Relaxed structures from a DFT study of F on O's site in amorphous In-Ga-Zn oxide (In:Ga:Zn = 1:2:1)

They can include metastable forms and reference structures, such as a clean host or a free molecule. Learned potentials proposed many of the starting structures, and made any amorphous part.

A periodic cell (FGa36In18O98Zn18, charge +1), relaxed in r2SCAN:
171
Lattice="12.8631 0 0 0 12.8631 0 0 0 12.8631" pbc="T T T"
O 5.223 12.36 0.112
In 3.996 1.192 0.208
O 9.85 5.076 0.318
Ga 1.955 5.958 0.328
O 3.598 5.081 0.449
In 3.152 9.613 0.435
O 12.513 9.812 0.409
O 7.152 9.863 0.405
O 6.788 4.977 0.553
O 11.975 7.18 0.552
O 2.041 7.793 0.555
Zn 0.281 1.819 0.666
O 8.268 7.357 0.682
Ga 10.287 2.908 0.808
O 12.032 3.801 0.789
O 2.205 2.206 0.942
Ga 6.712 3.187 1.233
O 4.862 2.78 1.289
In 6.31 8.233 1.306
Ga 0.422 8.408 1.257
O 0.231 12.524 1.413
O 11.339 1.519 1.474
O 8.542 2.672 1.541
Ga 3.089 3.691 1.654
In 10.231 6.872 1.709
Ga 5.018 11.595 1.767
O 9.779 11.897 1.779
O 1.527 4.967 1.873
O 4.754 9.73 1.915
O 3.459 12.72 1.984
O 2.001 10.235 2.1
Ga 11.414 12.734 2.337
Ga 12.687 4.44 2.403
Ga 1.725 12.004 2.359
O 10.284 8.697 2.784
O 6.21 12.234 2.93
O 11.556 5.726 3.111
O 6.125 7.217 3.065
O 0.357 8.291 3.062
O 8.919 6.303 3.249
In 8.203 11.694 3.191
O 6.674 3.665 3.267
Zn 3.03 1.33 3.407
Zn 7.094 5.585 3.427
Zn 8.459 2.432 3.487
O 3.272 3.311 3.504
Ga 11.741 9.302 3.684
O 11.926 11.135 3.73
O 1.495 0.267 3.771
O 0.097 3.274 3.818
Zn 8.695 8.281 3.776
Zn 2.025 9.197 3.764
O 7.317 9.714 3.79
O 11.097 0.661 4.021
O 3.412 7.943 4.125
In 5.244 8.927 4.095
O 8.182 0.719 4.224
O 10.023 3.369 4.188
Ga 9.959 5.211 4.386
Ga 11.533 2.358 4.584
In 5.126 3.263 4.632
Zn 12.707 6.636 4.601
Zn 5.268 12.271 4.633
Zn 1.773 3.959 4.676
O 4.389 1.156 4.885
O 4.242 10.652 4.905
O 9.322 11.117 4.967
O 1.545 5.826 5.117
Ga 10.867 12.027 5.092
Zn 0.82 12.21 5.224
O 12.078 8.416 5.301
O 1.571 10.305 5.317
O 8.185 5.173 5.354
Ga 3.163 6.662 5.373
O 4.507 5.341 5.457
O 11.105 5.741 5.727
O 8.982 8.255 5.785
In 7.781 10.031 5.913
Ga 7.834 0.583 6.018
O 6.217 8.3 6.009
O 6.654 11.912 5.988
O 2.064 2.643 6.141
O 7.143 2.352 6.274
O 11.879 2.084 6.386
Ga 3.075 10.806 6.407
O 12.127 12.153 6.417
Ga 3.39 1.375 6.499
In 7.634 6.783 6.52
Zn 10.712 7.945 6.612
Zn 0.265 9.684 6.571
O 2.341 12.614 6.618
F 9.635 0.451 6.674
O 4.675 3.015 6.747
Zn 8.168 3.879 6.803
O 3.419 7.64 7.03
Ga 0.585 2.719 7.185
Ga 4.763 4.827 7.223
Ga 11.156 5.03 7.428
O 6.537 5.202 7.649
In 5.182 8.733 7.741
O 4.476 10.656 7.686
Ga 11.714 0.64 7.777
Ga 5.994 1.939 7.765
O 12.805 4.297 7.806
O 11.718 9.308 7.751
O 7.233 0.433 7.949
O 4.528 0.68 7.906
O 1.702 10.397 7.937
Ga 6.033 11.771 7.943
O 9.66 4.08 7.973
O 7.168 10.148 7.954
O 10.985 6.723 8.197
Ga 1.278 12.299 8.246
O 0.647 1.269 8.325
O 8.283 7.11 8.455
O 3.685 5.312 8.607
Ga 2.795 6.942 8.637
O 1.045 6.635 8.908
Zn 8.894 0.38 8.992
Zn 12.466 7.847 9.042
O 9.601 11.454 8.972
O 12.374 12.04 9
Ga 11.314 10.517 9.112
O 10.665 1.35 9.168
O 5.65 2.861 9.287
Ga 8.46 10.042 9.297
O 5.595 7.621 9.43
In 6.915 6.005 9.624
Ga 9.753 7.218 9.595
O 9.981 9.075 9.723
O 2.428 12.341 9.701
Ga 4.147 0.181 9.751
O 2.107 3.257 9.785
In 0.699 4.739 9.757
O 5.657 12.023 9.84
In 9.85 3.26 9.923
Zn 3.933 3.726 9.901
O 3.1 8.266 9.956
In 1.999 10.084 10.026
O 8.144 1.866 10.12
O 12.708 9.545 10.237
Zn 1.698 1.538 10.504
O 11.645 4.133 10.471
Ga 6.746 3.171 10.717
O 8.117 4.505 10.734
O 7.375 9.665 10.69
O 11.203 6.97 10.795
Zn 11.404 0.83 10.924
O 5.438 4.749 10.903
Ga 4.745 8.259 10.91
O 3.737 1.45 11.024
O 8.339 7.049 11.062
O 0.341 0.927 11.697
O 0.972 5.509 11.746
O 4.545 9.848 11.724
In 6.313 11.164 11.706
In 11.49 8.762 11.808
O 11.085 11.969 11.793
Ga 8.328 1.287 11.933
O 10.001 2.143 11.955
O 2.014 10.784 11.972
Ga 8.21 8.727 12.124
O 8.211 12.347 12.105
In 11.755 5.374 12.154
O 6.801 2.271 12.357
Ga 8.29 5.706 12.442
O 5.287 7.297 12.439
In 0.199 11.657 12.361
O 9.759 9.617 12.505
Ga 5.202 5.457 12.578
Ga 9.665 11.424 12.836

A periodic cell (FGa36In18O98Zn18, charge +1), relaxed in HSE06:
171
Lattice="12.8631 0 0 0 12.8631 0 0 0 12.8631" pbc="T T T"
O 5.24 12.359 0.112
In 4.02 1.186 0.211
O 9.837 5.136 0.31
Ga 1.94 5.946 0.326
O 3.584 5.071 0.439
In 3.137 9.601 0.426
O 12.515 9.794 0.395
O 7.128 9.858 0.391
O 6.777 4.983 0.539
O 11.952 7.181 0.555
O 2.031 7.781 0.556
Zn 0.295 1.777 0.672
O 8.242 7.374 0.68
Ga 10.287 2.859 0.821
O 11.978 3.803 0.805
O 2.22 2.187 0.936
Ga 6.718 3.2 1.222
Ga 0.406 8.386 1.246
O 4.871 2.779 1.276
In 6.286 8.233 1.284
O 0.238 12.501 1.414
O 11.353 1.487 1.469
O 8.544 2.7 1.558
Ga 3.081 3.68 1.638
In 10.212 6.866 1.71
Ga 5.03 11.582 1.758
O 9.765 11.896 1.785
O 1.508 4.942 1.856
O 4.748 9.728 1.9
O 3.475 12.715 1.972
O 2.02 10.241 2.088
Ga 1.743 12.003 2.349
Ga 11.416 12.709 2.342
Ga 12.666 4.436 2.401
O 10.29 8.682 2.783
O 6.219 12.215 2.925
O 0.362 8.307 3.048
O 11.552 5.728 3.116
O 6.125 7.242 3.051
In 8.205 11.715 3.21
O 6.651 3.682 3.277
O 8.921 6.306 3.26
Zn 3.046 1.317 3.397
Zn 7.092 5.604 3.428
Zn 8.444 2.452 3.505
O 3.264 3.307 3.486
Ga 11.745 9.296 3.673
O 11.902 11.13 3.715
O 1.508 0.255 3.761
O 0.08 3.275 3.817
Zn 8.703 8.294 3.785
Zn 2.038 9.2 3.75
O 7.322 9.727 3.814
O 11.097 0.66 4.018
O 3.428 7.956 4.143
In 5.258 8.932 4.096
O 8.163 0.734 4.235
O 10.019 3.375 4.207
Ga 9.96 5.217 4.396
Ga 11.524 2.356 4.591
In 5.093 3.281 4.615
Zn 12.703 6.631 4.604
Zn 5.287 12.277 4.632
Zn 1.763 3.952 4.666
O 4.391 1.167 4.882
O 4.261 10.653 4.9
O 9.315 11.144 4.979
O 1.551 5.826 5.101
Ga 10.875 12.026 5.085
Zn 0.842 12.216 5.231
O 12.085 8.42 5.29
O 1.587 10.311 5.311
O 8.194 5.198 5.372
O 4.496 5.335 5.449
Ga 3.163 6.66 5.367
O 11.11 5.738 5.735
O 8.984 8.272 5.798
In 7.786 10.041 5.915
Ga 7.834 0.587 6.032
O 6.22 8.296 6.019
O 6.663 11.92 5.995
O 2.073 2.654 6.154
O 7.178 2.344 6.333
O 11.891 2.079 6.385
Ga 3.09 10.814 6.395
O 12.131 12.164 6.403
Ga 3.4 1.384 6.498
In 7.645 6.801 6.531
Zn 10.724 7.952 6.613
Zn 0.286 9.674 6.565
O 2.356 12.615 6.617
F 9.62 0.458 6.696
O 4.702 3.02 6.726
Zn 8.174 3.9 6.815
O 3.412 7.622 7.033
Ga 0.587 2.718 7.187
Ga 4.775 4.827 7.211
Ga 11.164 5.033 7.437
O 6.531 5.227 7.65
In 5.163 8.717 7.727
O 11.743 9.296 7.749
O 4.495 10.643 7.664
Ga 11.735 0.636 7.785
Ga 5.998 1.932 7.78
O 12.802 4.284 7.827
O 4.512 0.706 7.918
O 7.196 10.152 7.947
O 1.719 10.396 7.932
O 7.218 0.414 7.973
O 9.678 4.075 7.979
Ga 6.05 11.748 7.953
O 10.981 6.721 8.201
Ga 1.294 12.295 8.242
O 0.661 1.264 8.315
O 8.286 7.088 8.459
O 3.691 5.309 8.59
Ga 2.785 6.926 8.637
O 1.045 6.614 8.937
Zn 8.911 0.387 8.971
O 9.624 11.456 8.984
O 12.389 12.027 8.974
Zn 12.457 7.826 9.063
Ga 11.325 10.509 9.095
O 10.684 1.349 9.175
O 5.654 2.868 9.293
Ga 8.474 10.058 9.299
O 5.594 7.642 9.426
In 6.906 6.021 9.621
Ga 9.746 7.224 9.596
Ga 4.141 0.163 9.745
O 9.982 9.074 9.702
O 2.431 12.32 9.697
O 2.105 3.271 9.841
In 0.684 4.725 9.781
O 5.638 11.998 9.837
In 9.855 3.26 9.917
Zn 3.936 3.743 9.885
O 3.092 8.265 9.943
In 1.977 10.071 10.015
O 8.158 1.886 10.109
O 12.695 9.54 10.237
Zn 1.722 1.533 10.535
O 11.627 4.144 10.483
Ga 6.757 3.195 10.71
O 8.117 4.525 10.72
O 7.389 9.692 10.688
O 11.191 6.982 10.8
Zn 11.403 0.827 10.942
O 5.442 4.768 10.896
Ga 4.727 8.26 10.904
O 3.737 1.408 11.037
O 8.319 7.067 11.059
O 0.348 0.906 11.701
O 4.535 9.838 11.733
In 6.302 11.158 11.701
O 0.936 5.503 11.763
In 11.474 8.766 11.807
O 11.091 11.972 11.821
Ga 8.321 1.286 11.908
O 9.99 2.133 11.963
O 1.992 10.751 11.956
Ga 8.201 8.739 12.124
O 8.208 12.353 12.1
In 11.726 5.379 12.162
O 6.82 2.292 12.346
Ga 8.276 5.733 12.435
O 5.257 7.294 12.435
In 0.198 11.64 12.369
O 9.751 9.628 12.491
Ga 5.188 5.457 12.571
Ga 9.655 11.431 12.838

A periodic cell (FGa36In18O98Zn18, charge -1), relaxed in r2SCAN:
171
Lattice="12.8631 0 0 0 12.8631 0 0 0 12.8631" pbc="T T T"
O 5.169 12.283 0.136
O 3.551 4.997 0.328
Ga 1.934 5.948 0.295
In 3.134 9.587 0.33
O 7.018 9.774 0.332
In 3.975 1.135 0.351
O 9.81 5.101 0.382
O 12.508 9.788 0.449
O 6.726 4.994 0.529
O 11.954 7.151 0.616
O 2.034 7.771 0.551
Zn 0.285 1.635 0.675
O 8.244 7.335 0.704
Ga 10.316 2.855 0.849
O 11.999 3.791 0.825
O 2.152 2.118 1.129
Ga 6.682 3.198 1.178
In 6.304 8.159 1.331
Ga 0.423 8.388 1.288
O 0.207 12.419 1.282
O 4.831 2.768 1.367
O 11.364 1.467 1.52
O 8.523 2.616 1.488
Ga 3.026 3.689 1.629
O 1.512 4.976 1.848
In 10.175 6.817 1.772
Ga 4.989 11.513 1.79
O 9.79 11.86 1.796
O 4.698 9.666 1.859
O 1.988 10.181 2.036
O 3.43 12.637 2.022
Ga 1.668 11.946 2.284
Ga 12.677 4.436 2.422
Ga 11.446 12.652 2.351
O 10.293 8.675 2.793
O 6.186 12.2 2.92
O 11.525 5.703 3.125
O 6.061 7.18 3.094
O 0.342 8.291 3.096
O 6.682 3.677 3.222
In 8.2 11.72 3.197
Zn 2.865 1.345 3.343
Zn 8.467 2.432 3.448
Zn 7.073 5.582 3.406
O 8.882 6.329 3.398
O 3.171 3.319 3.473
O 1.388 0.206 3.707
Zn 2.011 9.215 3.741
Ga 11.727 9.321 3.707
O 7.317 9.726 3.745
O 11.947 11.149 3.733
O 0.126 3.265 3.831
Zn 8.749 8.366 3.866
O 11.075 0.646 4.025
O 10.065 3.345 4.109
O 3.408 7.971 4.055
In 5.25 8.948 4.117
O 8.136 0.741 4.208
In 5.035 3.284 4.476
Ga 9.893 5.15 4.483
Ga 11.563 2.33 4.578
Zn 12.595 6.66 4.614
Zn 1.773 3.987 4.723
Zn 5.307 12.332 4.651
O 4.325 1.194 4.781
O 9.365 11.031 4.892
O 4.285 10.688 4.962
O 1.439 5.853 5.075
Ga 10.829 12.057 5.148
Zn 0.825 12.142 5.212
O 4.261 5.247 5.274
Ga 3.057 6.683 5.263
O 12.035 8.463 5.338
O 1.61 10.251 5.35
O 8.166 4.99 5.485
O 11.084 5.745 5.738
O 9.001 8.322 5.881
In 7.74 10.141 5.918
O 6.275 8.461 5.962
O 6.674 12.069 6.02
Ga 7.853 0.917 6.051
O 2.221 2.693 6.223
Ga 3.42 1.269 6.437
O 11.995 2.056 6.364
In 7.703 6.772 6.446
O 12.149 12.13 6.424
Ga 3.117 10.75 6.468
F 9.679 0.297 6.617
O 5.08 3.14 6.635
Zn 0.309 9.698 6.615
O 2.346 12.57 6.58
Zn 10.732 8.038 6.746
Zn 8.293 3.486 6.822
O 3.337 7.602 6.925
Ga 4.693 4.925 7.048
Ga 0.672 2.73 7.208
Ga 11.226 5.069 7.447
O 5.969 6.154 7.447
O 4.63 0.706 7.748
In 5.21 8.47 7.741
Ga 11.781 0.637 7.8
O 0.057 4.348 7.763
O 11.813 9.37 7.824
O 4.49 10.51 7.812
Ga 6.069 2.15 7.941
O 9.879 3.924 7.894
O 7.192 10.303 7.941
Ga 5.982 11.878 7.924
O 7.234 0.606 7.985
O 1.813 10.412 8.015
O 11.146 6.756 8.236
O 0.709 1.274 8.332
Ga 1.334 12.28 8.291
O 8.505 6.543 8.36
O 7.049 3.698 8.53
O 3.557 5.218 8.476
Ga 2.751 6.906 8.547
Zn 8.911 0.407 8.982
O 12.435 12.061 9.013
O 1.056 6.72 9.069
O 9.65 11.5 9.079
O 10.686 1.349 9.16
Zn 12.512 7.989 9.187
Ga 11.314 10.561 9.191
Ga 8.451 10.109 9.255
In 6.91 5.781 9.41
O 6.021 7.724 9.517
O 9.844 8.978 9.474
O 5.227 2.308 9.647
Ga 9.743 7.144 9.581
O 2.665 12.49 9.566
O 3.423 8.239 9.697
Ga 4.309 0.595 9.809
O 2.041 3.276 9.846
In 0.647 4.773 9.769
O 5.596 12.123 9.845
In 9.808 3.277 9.886
Zn 3.844 3.791 9.896
In 2.986 10.384 9.882
O 8.171 1.804 10.205
O 12.432 9.655 10.42
Zn 1.647 1.544 10.543
Ga 6.756 3.115 10.545
O 11.614 4.133 10.477
O 7.426 9.814 10.696
O 5.415 4.724 10.776
O 8.149 4.478 10.855
O 11.121 6.946 10.859
Ga 4.94 8.193 10.86
Zn 11.349 0.855 10.964
O 8.311 7.076 11.05
O 3.482 1.366 11.288
O 4.516 9.855 11.495
O 0.305 0.852 11.677
In 6.325 11.242 11.682
O 0.902 5.5 11.763
O 2.06 10.703 11.786
O 11.044 11.986 11.803
In 11.396 8.694 11.935
Ga 8.311 1.346 12.037
O 10.02 2.14 11.992
Ga 8.153 8.713 12.075
In 0.184 11.481 12.129
In 11.693 5.345 12.189
O 8.162 12.403 12.248
O 6.741 2.311 12.323
Ga 8.276 5.703 12.396
Ga 5.174 5.413 12.478
O 5.189 7.271 12.456
O 9.678 9.634 12.5
Ga 9.646 11.442 12.845

A periodic cell (FGa36In18O98Zn18, charge -1), relaxed in HSE06:
171
Lattice="12.8631 0 0 0 12.8631 0 0 0 12.8631" pbc="T T T"
O 5.197 12.298 0.12
In 3.996 1.134 0.336
O 3.538 5 0.335
Ga 1.912 5.934 0.304
In 3.114 9.569 0.328
O 6.985 9.788 0.309
O 9.792 5.21 0.359
O 6.715 5.004 0.519
O 12.506 9.779 0.459
O 11.931 7.166 0.622
O 2.017 7.757 0.56
Zn 0.319 1.569 0.678
O 8.192 7.368 0.7
O 11.915 3.812 0.846
Ga 10.322 2.779 0.866
O 2.173 2.102 1.117
Ga 6.697 3.208 1.161
O 4.845 2.769 1.329
In 6.267 8.175 1.302
Ga 0.408 8.375 1.293
O 0.224 12.391 1.293
O 11.4 1.432 1.52
O 8.538 2.664 1.515
Ga 3.025 3.677 1.618
O 1.487 4.941 1.836
In 10.157 6.824 1.778
O 4.685 9.672 1.824
Ga 5.008 11.507 1.758
O 9.778 11.867 1.802
O 2.002 10.175 2.036
O 3.449 12.631 1.993
Ga 1.696 11.936 2.28
Ga 12.645 4.431 2.423
Ga 11.454 12.623 2.362
O 10.297 8.665 2.807
O 6.195 12.175 2.904
O 11.515 5.712 3.129
O 6.055 7.213 3.07
O 0.346 8.301 3.098
O 6.657 3.699 3.224
In 8.203 11.731 3.211
Zn 2.895 1.328 3.331
Zn 7.061 5.607 3.359
O 8.875 6.329 3.401
Zn 8.455 2.455 3.47
O 3.188 3.311 3.458
O 1.425 0.179 3.707
Zn 2.028 9.209 3.738
Ga 11.731 9.313 3.714
O 11.928 11.143 3.735
O 0.109 3.266 3.829
O 7.32 9.738 3.77
Zn 8.75 8.372 3.879
O 11.089 0.646 4.027
O 10.061 3.348 4.142
O 3.43 7.977 4.087
In 5.269 8.948 4.13
O 8.125 0.747 4.196
In 5.033 3.291 4.485
Ga 9.889 5.157 4.494
Ga 11.559 2.331 4.593
Zn 12.593 6.647 4.625
Zn 5.318 12.329 4.635
Zn 1.771 3.973 4.701
O 4.333 1.201 4.784
O 4.295 10.684 4.944
O 9.358 11.049 4.9
O 1.451 5.846 5.06
Zn 0.834 12.131 5.215
Ga 10.826 12.066 5.15
O 4.265 5.24 5.278
Ga 3.063 6.671 5.265
O 12.042 8.459 5.343
O 1.628 10.246 5.354
O 8.184 5.021 5.507
O 11.099 5.723 5.742
O 9.004 8.331 5.894
In 7.744 10.15 5.921
Ga 7.835 0.927 6.039
O 6.286 8.464 5.975
O 6.674 12.08 6.015
O 2.219 2.691 6.222
Ga 3.421 1.271 6.433
O 12.01 2.054 6.371
O 12.147 12.142 6.416
In 7.715 6.786 6.465
Ga 3.14 10.753 6.458
F 9.659 0.305 6.614
O 5.089 3.145 6.631
Zn 0.349 9.661 6.625
O 2.36 12.565 6.579
Zn 8.285 3.5 6.821
Zn 10.743 8.053 6.763
O 3.332 7.571 6.94
Ga 4.704 4.925 7.048
Ga 0.678 2.731 7.215
O 5.971 6.162 7.437
Ga 11.223 5.062 7.453
In 5.191 8.45 7.723
Ga 11.813 0.634 7.808
O 4.616 0.722 7.755
O 0.043 4.329 7.796
O 11.861 9.345 7.846
O 4.523 10.492 7.775
Ga 6.063 2.149 7.948
O 9.874 3.925 7.904
O 7.238 10.344 7.932
Ga 6 11.873 7.92
O 7.223 0.608 7.987
O 1.845 10.406 8.013
O 11.121 6.743 8.236
O 0.739 1.27 8.329
Ga 1.363 12.272 8.286
O 8.486 6.551 8.377
O 7.019 3.714 8.536
O 3.57 5.207 8.475
Ga 2.74 6.881 8.56
Zn 8.933 0.421 8.936
O 12.465 12.05 8.989
O 1.05 6.691 9.088
O 9.684 11.513 9.098
O 10.713 1.351 9.159
Zn 12.485 7.95 9.233
Ga 11.338 10.556 9.18
Ga 8.472 10.136 9.257
In 6.892 5.79 9.403
O 9.847 8.986 9.424
O 5.984 7.722 9.506
Ga 9.728 7.161 9.585
O 2.683 12.455 9.567
O 5.231 2.304 9.658
O 3.387 8.225 9.71
Ga 4.318 0.579 9.798
In 0.626 4.759 9.799
O 5.605 12.118 9.831
O 2.032 3.293 9.902
In 9.811 3.285 9.882
Zn 3.845 3.783 9.89
In 2.945 10.358 9.9
O 8.192 1.833 10.175
O 12.413 9.672 10.448
Ga 6.764 3.139 10.53
O 11.585 4.155 10.496
Zn 1.659 1.535 10.552
O 7.438 9.828 10.685
O 8.143 4.507 10.843
O 5.411 4.735 10.779
O 11.139 6.985 10.842
Ga 4.909 8.188 10.852
Zn 11.352 0.843 10.97
O 8.317 7.11 11.048
O 3.489 1.331 11.281
O 4.49 9.851 11.484
O 0.314 0.824 11.674
In 6.314 11.236 11.658
O 0.862 5.496 11.786
O 2.037 10.672 11.792
O 11.049 11.992 11.838
Ga 8.308 1.334 11.986
O 10.012 2.114 12.003
In 11.381 8.709 11.953
Ga 8.14 8.734 12.079
In 0.174 11.461 12.141
In 11.658 5.366 12.198
O 8.161 12.402 12.225
O 6.777 2.33 12.308
Ga 8.254 5.742 12.383
O 5.162 7.269 12.444
Ga 5.158 5.413 12.478
O 9.666 9.646 12.503
Ga 9.636 11.453 12.85

A periodic cell (Ga36In18O99Zn18), relaxed in r2SCAN:
171
Lattice="12.8631 0 0 0 12.8631 0 0 0 12.8631" pbc="T T T"
O 5.201 12.331 0.156
In 3.93 1.148 0.301
Ga 1.941 5.984 0.326
O 3.548 5.022 0.381
O 9.787 5.028 0.442
In 3.083 9.635 0.363
O 7.051 9.822 0.365
O 12.454 9.755 0.41
O 6.718 4.989 0.625
O 11.915 7.13 0.628
O 2.024 7.804 0.609
Zn 0.206 1.694 0.682
O 8.236 7.312 0.726
Ga 10.237 2.845 0.845
O 11.991 3.739 0.849
O 2.118 2.144 1.048
Ga 6.667 3.121 1.132
O 4.822 2.744 1.336
In 6.244 8.229 1.287
Ga 0.364 8.367 1.268
O 0.144 12.432 1.336
O 11.274 1.451 1.525
O 8.467 2.607 1.539
Ga 2.978 3.685 1.621
In 10.149 6.768 1.805
Ga 4.984 11.578 1.813
O 9.731 11.853 1.782
O 1.48 4.982 1.852
O 4.677 9.732 1.883
O 3.422 12.682 2.011
O 1.955 10.243 2.055
Ga 1.65 12.009 2.286
Ga 12.654 4.429 2.441
Ga 11.377 12.652 2.391
O 10.212 8.629 2.811
Zn 7.009 5.588 2.969
O 6.049 7.237 3.031
O 6.167 12.208 2.998
O 0.285 8.305 3.075
O 6.653 3.697 3.232
O 11.491 5.683 3.153
In 8.179 11.728 3.17
Zn 2.969 1.339 3.362
O 8.803 6.237 3.435
Zn 8.418 2.485 3.49
O 3.157 3.319 3.465
O 1.405 0.301 3.683
Zn 1.935 9.217 3.723
Ga 11.655 9.299 3.693
O 11.78 11.125 3.744
O 0.123 3.27 3.85
Zn 8.619 8.276 3.802
O 7.312 9.759 3.76
O 11.065 0.638 4.071
O 3.372 8.026 4.09
In 5.212 8.998 4.087
O 10.048 3.307 4.176
O 8.02 0.804 4.263
In 5.008 3.382 4.47
Ga 11.577 2.321 4.597
Ga 9.848 5.101 4.561
Zn 12.563 6.663 4.62
Zn 1.764 3.985 4.75
O 4.398 1.232 4.805
Zn 5.408 12.39 4.777
O 9.187 11.29 5.032
O 1.406 5.861 5.072
O 4.394 10.741 5.094
Zn 0.949 12.237 5.195
O 4.194 5.289 5.293
Ga 2.999 6.726 5.284
O 12.021 8.479 5.328
O 1.619 10.284 5.317
Ga 10.862 12.077 5.266
O 8.252 4.88 5.665
O 11.07 5.759 5.778
O 8.987 8.283 5.824
O 6.261 8.416 5.878
In 7.732 10.042 5.932
Ga 8.249 0.419 6.018
O 2.266 2.69 6.264
O 6.748 12.067 6.307
Ga 3.469 1.265 6.443
O 12.073 2.046 6.367
In 7.695 6.723 6.4
O 12.345 12.038 6.391
Zn 0.166 9.896 6.548
Ga 3.066 10.722 6.478
O 5.104 3.233 6.606
O 2.411 12.58 6.604
Zn 10.713 8.02 6.709
O 9.946 0.232 6.789
O 3.307 7.617 6.964
Ga 4.659 4.993 7.063
O 7.703 1.735 7.232
Zn 8.348 3.715 7.207
Ga 0.715 2.711 7.263
O 5.955 6.214 7.423
Ga 11.31 5.113 7.491
O 4.78 0.685 7.696
Ga 11.669 0.65 7.735
In 5.23 8.391 7.671
O 0.11 4.346 7.793
O 11.66 9.457 7.759
Ga 6.037 2.257 7.888
O 4.38 10.387 7.87
O 7.091 10.095 7.957
O 1.693 10.424 7.997
Ga 5.815 11.622 7.956
O 9.994 4.012 8.091
O 11.158 6.812 8.265
Ga 1.262 12.295 8.288
O 0.712 1.264 8.392
O 8.455 6.616 8.36
O 3.569 5.26 8.527
O 6.929 3.879 8.629
Ga 2.725 6.936 8.599
Zn 9.023 0.516 8.798
O 0.996 6.731 8.994
Zn 12.563 8.11 9.022
O 12.309 12.092 8.994
O 9.483 11.517 9.128
O 10.739 1.437 9.221
Ga 11.199 10.583 9.195
Ga 8.358 10.075 9.303
In 6.878 5.885 9.488
O 5.81 7.694 9.528
O 2.72 12.422 9.48
O 5.222 2.305 9.599
Ga 9.734 7.143 9.559
O 9.79 8.991 9.559
Ga 4.334 0.574 9.752
In 0.678 4.807 9.808
O 5.745 12.183 9.76
O 2.064 3.306 9.899
Zn 3.864 3.816 9.93
O 3.217 8.224 9.875
In 2.798 10.331 9.904
In 9.894 3.282 10.038
O 8.101 1.735 10.055
O 12.394 9.61 10.34
Zn 1.62 1.563 10.539
Ga 6.762 3.152 10.51
O 11.726 4.082 10.587
O 7.299 9.729 10.708
Zn 11.386 0.789 10.917
O 8.201 4.426 10.912
O 5.426 4.719 10.852
Ga 4.816 8.223 10.903
O 10.872 6.845 10.991
O 8.112 7.029 11.065
O 3.478 1.302 11.224
O 4.462 9.906 11.532
O 0.305 0.84 11.703
In 6.295 11.225 11.696
O 0.909 5.612 11.773
O 1.994 10.74 11.82
O 11.013 11.955 11.795
Ga 8.267 1.269 11.881
In 11.367 8.654 11.87
O 9.946 2.11 11.979
Ga 8.118 8.679 12.083
In 0.138 11.51 12.221
O 8.131 12.353 12.201
O 6.753 2.289 12.257
In 11.711 5.325 12.251
Ga 8.283 5.676 12.414
Ga 5.173 5.43 12.536
O 5.144 7.291 12.486
O 9.65 9.604 12.46
Ga 9.607 11.405 12.828
